Relaxed crystal structures

Y16C7BiS8 (P-1), relaxed in HSE06:
{"group": "P-1", "cell": {"a": 8.6, "b": 8.603, "c": 10.013, "alpha": 65.62, "beta": 75.55, "gamma": 71.16}, "sites": [["Y", "2i", 0.0068, 0.2002, 0.3565], ["Y", "2i", 0.1091, 0.6836, 0.0164], ["Y", "2i", 0.1408, 0.0693, 0.7351], ["Y", "2i", 0.2071, 0.5698, 0.3752], ["Y", "2i", 0.2631, 0.9496, 0.1032], ["Y", "2i", 0.3532, 0.4188, 0.8036], ["Y", "2i", 0.37, 0.8609, 0.4758], ["Y", "2i", 0.4887, 0.3013, 0.1484], ["C", "1a", 0, 0, 0], ["C", "2i", 0.1206, 0.8809, 0.3724], ["C", "2i", 0.2479, 0.7544, 0.7531], ["C", "2i", 0.3727, 0.6289, 0.1191], ["Bi", "1h", 0.5, 0.5, 0.5], ["S", "2i", 0.073, 0.4341, 0.6929], ["S", "2i", 0.1826, 0.3108, 0.0734], ["S", "2i", 0.3068, 0.2002, 0.4375], ["S", "2i", 0.4397, 0.0601, 0.8142]]}

Y16SnC7S8 (P-1), relaxed in HSE06:
{"group": "P-1", "cell": {"a": 8.606, "b": 8.61, "c": 9.999, "alpha": 65.66, "beta": 75.56, "gamma": 70.98}, "sites": [["Y", "2i", 0.0104, 0.1975, 0.3523], ["Y", "2i", 0.1257, 0.644, 0.0239], ["Y", "2i", 0.1463, 0.0815, 0.7006], ["Y", "2i", 0.2374, 0.552, 0.3958], ["Y", "2i", 0.2898, 0.9341, 0.1208], ["Y", "2i", 0.3601, 0.4311, 0.7656], ["Y", "2i", 0.3901, 0.8171, 0.4833], ["Y", "2i", 0.4936, 0.3007, 0.143], ["Sn", "1a", 0, 0, 0], ["C", "1h", 0.5, 0.5, 0.5], ["C", "2i", 0.1281, 0.8704, 0.3829], ["C", "2i", 0.2526, 0.7451, 0.746], ["C", "2i", 0.3821, 0.6177, 0.1283], ["S", "2i", 0.0605, 0.4416, 0.6847], ["S", "2i", 0.1936, 0.3027, 0.0622], ["S", "2i", 0.3167, 0.1891, 0.4275], ["S", "2i", 0.4294, 0.0666, 0.8065]]}

Y16SiC7S8 (P-1), relaxed in HSE06:
{"group": "P-1", "cell": {"a": 8.574, "b": 8.575, "c": 9.938, "alpha": 65.61, "beta": 75.61, "gamma": 70.81}, "sites": [["Y", "2i", 0.0116, 0.1974, 0.3534], ["Y", "2i", 0.121, 0.6553, 0.0219], ["Y", "2i", 0.1441, 0.0779, 0.7105], ["Y", "2i", 0.2371, 0.5525, 0.3951], ["Y", "2i", 0.2813, 0.9391, 0.1151], ["Y", "2i", 0.3607, 0.4297, 0.7669], ["Y", "2i", 0.3893, 0.8189, 0.4821], ["Y", "2i", 0.4911, 0.3017, 0.1436], ["Si", "1a", 0, 0, 0], ["C", "1h", 0.5, 0.5, 0.5], ["C", "2i", 0.1271, 0.8721, 0.3803], ["C", "2i", 0.2518, 0.7468, 0.7473], ["C", "2i", 0.3799, 0.6201, 0.1272], ["S", "2i", 0.0613, 0.4399, 0.6858], ["S", "2i", 0.1914, 0.3064, 0.0623], ["S", "2i", 0.3152, 0.1885, 0.4311], ["S", "2i", 0.4323, 0.0649, 0.8089]]}

Y16C7SbS8 (P-1), relaxed in HSE06:
{"group": "P-1", "cell": {"a": 8.59, "b": 8.594, "c": 9.995, "alpha": 65.59, "beta": 75.56, "gamma": 71.1}, "sites": [["Y", "2i", 0.0074, 0.2, 0.3564], ["Y", "2i", 0.1093, 0.683, 0.0169], ["Y", "2i", 0.1406, 0.0697, 0.7347], ["Y", "2i", 0.2091, 0.5681, 0.3771], ["Y", "2i", 0.2632, 0.9493, 0.1035], ["Y", "2i", 0.3535, 0.4197, 0.8011], ["Y", "2i", 0.3715, 0.8579, 0.4765], ["Y", "2i", 0.4884, 0.3014, 0.1481], ["C", "1a", 0, 0, 0], ["C", "2i", 0.121, 0.8802, 0.3728], ["C", "2i", 0.2482, 0.7538, 0.7528], ["C", "2i", 0.3729, 0.6284, 0.1198], ["Sb", "1h", 0.5, 0.5, 0.5], ["S", "2i", 0.0723, 0.4344, 0.6923], ["S", "2i", 0.183, 0.3109, 0.0725], ["S", "2i", 0.3074, 0.1991, 0.4376], ["S", "2i", 0.4395, 0.0605, 0.8139]]}

Y16C7AsS8 (P-1), relaxed in HSE06:
{"group": "P-1", "cell": {"a": 8.554, "b": 8.556, "c": 9.929, "alpha": 65.55, "beta": 75.6, "gamma": 70.94}, "sites": [["Y", "2i", 0.0097, 0.1992, 0.3559], ["Y", "2i", 0.1099, 0.6811, 0.0182], ["Y", "2i", 0.1397, 0.071, 0.7333], ["Y", "2i", 0.217, 0.5632, 0.3827], ["Y", "2i", 0.2635, 0.9488, 0.104], ["Y", "2i", 0.3555, 0.4227, 0.7918], ["Y", "2i", 0.3763, 0.8474, 0.4783], ["Y", "2i", 0.4875, 0.3016, 0.1471], ["C", "1a", 0, 0, 0], ["C", "2i", 0.123, 0.8777, 0.3739], ["C", "2i", 0.2493, 0.752, 0.7513], ["C", "2i", 0.3739, 0.6268, 0.1223], ["As", "1h", 0.5, 0.5, 0.5], ["S", "2i", 0.0693, 0.4357, 0.6901], ["S", "2i", 0.1845, 0.3117, 0.069], ["S", "2i", 0.3095, 0.1952, 0.4377], ["S", "2i", 0.4388, 0.0621, 0.8128]]}

Y16GeC7S8 (P-1), relaxed in HSE06:
{"group": "P-1", "cell": {"a": 8.577, "b": 8.578, "c": 9.943, "alpha": 65.61, "beta": 75.6, "gamma": 70.83}, "sites": [["Y", "2i", 0.0115, 0.1975, 0.3534], ["Y", "2i", 0.1215, 0.6544, 0.0219], ["Y", "2i", 0.1443, 0.078, 0.7098], ["Y", "2i", 0.2371, 0.5524, 0.3952], ["Y", "2i", 0.282, 0.9387, 0.1156], ["Y", "2i", 0.3607, 0.4298, 0.7668], ["Y", "2i", 0.3893, 0.8188, 0.4822], ["Y", "2i", 0.4912, 0.3017, 0.1436], ["Ge", "1a", 0, 0, 0], ["C", "1h", 0.5, 0.5, 0.5], ["C", "2i", 0.1272, 0.8719, 0.3806], ["C", "2i", 0.2519, 0.7467, 0.7471], ["C", "2i", 0.3801, 0.6198, 0.1273], ["S", "2i", 0.0612, 0.44, 0.6857], ["S", "2i", 0.1915, 0.3062, 0.0623], ["S", "2i", 0.3153, 0.1885, 0.4309], ["S", "2i", 0.4321, 0.0649, 0.8087]]}

Y16C7PS8 (P-1), relaxed in HSE06:
{"group": "P-1", "cell": {"a": 8.543, "b": 8.544, "c": 9.905, "alpha": 65.56, "beta": 75.62, "gamma": 70.86}, "sites": [["Y", "2i", 0.0104, 0.199, 0.3558], ["Y", "2i", 0.1102, 0.6804, 0.0186], ["Y", "2i", 0.1395, 0.0714, 0.7328], ["Y", "2i", 0.2202, 0.5612, 0.3848], ["Y", "2i", 0.2636, 0.9486, 0.1043], ["Y", "2i", 0.3563, 0.4236, 0.7882], ["Y", "2i", 0.3783, 0.8433, 0.4788], ["Y", "2i", 0.4872, 0.3017, 0.1467], ["C", "1a", 0, 0, 0], ["C", "2i", 0.1237, 0.8768, 0.3743], ["C", "2i", 0.2496, 0.7514, 0.7509], ["C", "2i", 0.3742, 0.6262, 0.1232], ["P", "1h", 0.5, 0.5, 0.5], ["S", "2i", 0.068, 0.4361, 0.6894], ["S", "2i", 0.1852, 0.312, 0.0676], ["S", "2i", 0.3102, 0.1937, 0.4377], ["S", "2i", 0.4385, 0.0624, 0.8126]]}

Y16BC7S8 (P-1), relaxed in HSE06:
{"group": "P-1", "cell": {"a": 8.514, "b": 8.538, "c": 9.864, "alpha": 75.44, "beta": 65.79, "gamma": 70.29}, "sites": [["Y", "2i", 0.0548, 0.7286, 0.8899], ["Y", "2i", 0.0775, 0.1398, 0.7212], ["Y", "2i", 0.1786, 0.6115, 0.519], ["Y", "2i", 0.1965, 0.0128, 0.3546], ["Y", "2i", 0.3015, 0.4895, 0.1435], ["Y", "2i", 0.3295, 0.8872, 0.9783], ["Y", "2i", 0.4287, 0.361, 0.7691], ["Y", "2i", 0.4469, 0.7626, 0.6052], ["B", "1a", 0, 0, 0], ["C", "1h", 0.5, 0.5, 0.5], ["C", "2i", 0.1266, 0.8731, 0.6211], ["C", "2i", 0.2491, 0.7507, 0.2486], ["C", "2i", 0.3749, 0.6233, 0.8745], ["S", "2i", 0.064, 0.4358, 0.8107], ["S", "2i", 0.1883, 0.3134, 0.4348], ["S", "2i", 0.3123, 0.1886, 0.0624], ["S", "2i", 0.4395, 0.0624, 0.6861]]}

Y16C7NS8 (P-1), relaxed in HSE06:
{"group": "P-1", "cell": {"a": 8.474, "b": 8.474, "c": 9.775, "alpha": 65.65, "beta": 75.69, "gamma": 70.46}, "sites": [["Y", "2i", 0.0138, 0.1983, 0.3549], ["Y", "2i", 0.1112, 0.6774, 0.0203], ["Y", "2i", 0.1381, 0.073, 0.7303], ["Y", "2i", 0.2371, 0.5534, 0.3941], ["Y", "2i", 0.264, 0.9482, 0.1048], ["Y", "2i", 0.3618, 0.4281, 0.7702], ["Y", "2i", 0.3871, 0.8228, 0.4806], ["Y", "2i", 0.4859, 0.302, 0.1453], ["C", "1a", 0, 0, 0], ["C", "2i", 0.1285, 0.8718, 0.3765], ["C", "2i", 0.2515, 0.7482, 0.7483], ["C", "2i", 0.3763, 0.6235, 0.1284], ["N", "1h", 0.5, 0.5, 0.5], ["S", "2i", 0.0627, 0.4379, 0.6863], ["S", "2i", 0.1879, 0.3131, 0.0614], ["S", "2i", 0.3134, 0.1874, 0.4379], ["S", "2i", 0.4373, 0.0643, 0.811]]}

Y16C7OS8 (P-1), no spin, relaxed in HSE06:
{"group": "P-1", "cell": {"a": 8.458, "b": 8.458, "c": 9.774, "alpha": 65.64, "beta": 75.69, "gamma": 70.57}, "sites": [["Y", "2i", 0.0137, 0.1994, 0.3549], ["Y", "2i", 0.1104, 0.6778, 0.0206], ["Y", "2i", 0.1381, 0.073, 0.7311], ["Y", "2i", 0.2324, 0.5561, 0.391], ["Y", "2i", 0.2648, 0.9489, 0.1044], ["Y", "2i", 0.3596, 0.4274, 0.776], ["Y", "2i", 0.3835, 0.8292, 0.4808], ["Y", "2i", 0.4855, 0.3015, 0.1462], ["C", "1a", 0, 0, 0], ["C", "2i", 0.1305, 0.8699, 0.3772], ["C", "2i", 0.2525, 0.7473, 0.7471], ["C", "2i", 0.377, 0.6229, 0.1303], ["O", "1h", 0.5, 0.5, 0.5], ["S", "2i", 0.0641, 0.4377, 0.6858], ["S", "2i", 0.1877, 0.3135, 0.0617], ["S", "2i", 0.3134, 0.1886, 0.4384], ["S", "2i", 0.4374, 0.0658, 0.8097]]}
